Relaxed structures: CsAlSe2

In CsAlSe2, every Al atom was replaced by Sc, Ga or In. Each began in the structure of CsAlSe2, and the atoms and the lattice relaxed within its symmetry.

CsGaSe2 (C2/c), held on the lattice of CsAlSe2, relaxed in r2SCAN:
{"group": "C2/c", "cell": {"a": 7.806, "b": 12.772, "c": 6.055, "beta": 112.69}, "sites": [["Cs", "4e", 0, 0.1402, 0.75], ["Ga", "4e", 0, 0.4971, 0.25], ["Se", "8f", 0.1841, 0.3956, 0.5967]]}

CsGaSe2 (C2/c), held on the lattice of CsAlSe2, relaxed in PBEsol:
{"group": "C2/c", "cell": {"a": 7.678, "b": 12.478, "c": 6.019, "beta": 112.87}, "sites": [["Cs", "4e", 0, 0.1382, 0.75], ["Ga", "4e", 0, 0.4968, 0.25], ["Se", "8f", 0.1879, 0.3925, 0.5989]]}
